Relaxed point defects in TaCoAl (Imma)

Each is one defect in a periodic cell, named by the atoms that it adds and removes. Nearby atoms may have rearranged, and its site needn't be the most stable one. Unless it was free, the lattice is the bulk crystal's, which may come from another functional.

One Ta vacancy (Al16Co16Ta15, net moment 21.8 μB), relaxed in r2SCAN:
47
Lattice="0 -9.6154 0 -5.0214 4.8077 6.9051 -5.0214 -4.8077 -6.9051" pbc="T T T"
Co -5.021 -12.012 -6.878
Co -5.021 -9.617 -6.896
Co -5.021 -7.21 -6.896
Co -5.021 -4.815 -6.878
Ta -5.021 -10.829 -4.313
Ta -5.021 -5.998 -4.313
Ta -5.021 -8.413 -2.619
Al -6.275 -10.811 -1.728
Al -3.768 -10.811 -1.728
Al -8.785 -6.01 -1.712
Al -6.275 -6.016 -1.728
Al -3.768 -6.016 -1.728
Al -1.258 -6.01 -1.712
Al -8.785 -1.202 -1.712
Al -1.258 -1.202 -1.712
Ta -7.447 -3.606 -0.906
Ta -2.596 -3.606 -0.906
Ta -7.525 -8.413 -0.845
Ta -2.518 -8.413 -0.845
Co -5.021 -7.201 0.007
Co -5.021 -4.808 0.008
Co -5.021 -2.403 0.008
Co -5.021 -0.01 0.007
Ta -7.523 -6.008 0.857
Ta -2.52 -6.008 0.857
Ta -7.523 -1.204 0.857
Ta -2.52 -1.204 0.857
Al -6.271 -8.413 1.725
Al -3.772 -8.413 1.725
Al -8.788 -3.606 1.715
Al -6.275 -3.606 1.736
Al -3.768 -3.606 1.736
Al -1.254 -3.606 1.715
Al -8.77 1.202 1.738
Al -1.273 1.202 1.738
Ta -5.021 -6.01 2.609
Ta -5.021 -1.201 2.609
Co -7.521 -7.208 3.452
Co -2.522 -7.208 3.452
Co -7.527 -4.808 3.456
Co -2.516 -4.808 3.456
Co -7.527 -2.404 3.456
Co -2.516 -2.404 3.456
Co -7.521 -0.004 3.452
Co -2.522 -0.004 3.452
Ta -5.021 -3.606 4.322
Ta -5.021 1.202 4.335

One Co vacancy (Al16Co15Ta16, net moment 21.9 μB), relaxed in r2SCAN:
47
Lattice="0 -9.6154 0 -5.0214 4.8077 6.9051 -5.0214 -4.8077 -6.9051" pbc="T T T"
Co -5.021 -7.089 -6.821
Ta -5.021 -10.834 -4.363
Ta -5.021 -6.053 -4.302
Co -2.511 -7.212 -3.453
Co -7.522 -4.809 -3.455
Co -2.521 -4.809 -3.455
Co -2.511 -2.404 -3.453
Ta -5.021 -8.412 -2.618
Ta -5.021 -3.614 -2.634
Al -6.273 -10.823 -1.754
Al -3.77 -10.823 -1.754
Al -8.785 -10.771 -1.661
Al -1.257 -10.771 -1.661
Al -8.785 -6.004 -1.705
Al -6.274 -6.002 -1.731
Al -3.769 -6.002 -1.731
Al -1.258 -6.004 -1.705
Ta -7.471 -8.395 -0.866
Ta -2.572 -8.395 -0.866
Ta -7.531 -3.601 -0.861
Ta -2.512 -3.601 -0.861
Co -5.021 -7.214 0.007
Co -5.021 -4.808 0
Co 0 -4.808 0
Co -5.021 -2.401 -0.007
Co -5.021 0 0
Ta -7.531 -6.015 0.861
Ta -2.512 -6.015 0.861
Ta -7.471 -1.22 0.866
Ta -2.572 -1.22 0.866
Al -8.785 -3.611 1.705
Al -6.274 -3.613 1.731
Al -3.769 -3.613 1.731
Al -1.258 -3.611 1.705
Al -8.785 1.155 1.661
Al -1.257 1.155 1.661
Al -6.273 1.208 1.754
Al -3.77 1.208 1.754
Ta -5.021 -6.002 2.634
Ta -5.021 -1.203 2.618
Co -7.522 -4.807 3.455
Co -2.521 -4.807 3.455
Co -2.511 -2.404 3.453
Co -2.511 2.404 3.453
Ta -5.021 -3.563 4.302
Ta -5.021 1.218 4.363
Co -5.021 -2.527 6.821

One Al vacancy (Al15Co16Ta16, net moment 24.3 μB), relaxed in r2SCAN:
47
Lattice="0 -9.6154 0 -5.0214 4.8077 6.9051 -5.0214 -4.8077 -6.9051" pbc="T T T"
Al -6.27 -8.413 -5.172
Al -3.766 -8.413 -5.179
Al -6.159 -3.606 -5.177
Ta -4.988 -10.816 -4.297
Ta -4.988 -6.011 -4.297
Co -7.503 -12.022 -3.469
Co -2.589 -12.032 -3.474
Co -7.503 -4.805 -3.469
Co -2.589 -4.795 -3.474
Co -2.517 -9.618 -3.45
Co -2.517 -7.209 -3.45
Ta -5.023 -8.413 -2.598
Ta -4.988 -3.606 -2.579
Al -6.277 -6.01 -1.726
Al -3.766 -6.024 -1.698
Al -1.255 -6.01 -1.726
Al -6.277 -1.202 -1.726
Al -3.766 -1.187 -1.698
Al -1.255 -1.202 -1.726
Ta -7.565 -8.413 -0.873
Ta -7.531 -3.606 -0.855
Ta -2.501 -8.413 -0.843
Ta -2.496 -3.606 -0.841
Co -9.964 -7.224 0.021
Co -5.05 -7.214 0.017
Co -10.037 -4.811 -0.003
Co -5.022 -4.811 0.004
Co -10.037 -2.401 -0.003
Co -5.022 -2.401 0.004
Co -9.964 0.013 0.021
Co -5.05 0.003 0.017
Ta -7.565 -6.008 0.845
Ta -7.565 -1.204 0.845
Ta -2.489 -6.016 0.865
Ta -2.489 -1.196 0.865
Al -6.395 -8.413 1.724
Al -6.283 -3.606 1.719
Al -3.766 -3.606 1.726
Al -3.766 1.202 1.726
Ta -5.043 -6.016 2.588
Ta -5.043 -1.196 2.588
Co -2.51 -4.811 3.448
Co -2.51 -2.401 3.448
Ta -5.037 -3.606 4.294
Ta -5.031 1.202 4.295
Al -3.766 -6.024 5.151
Al -3.766 -1.187 5.151
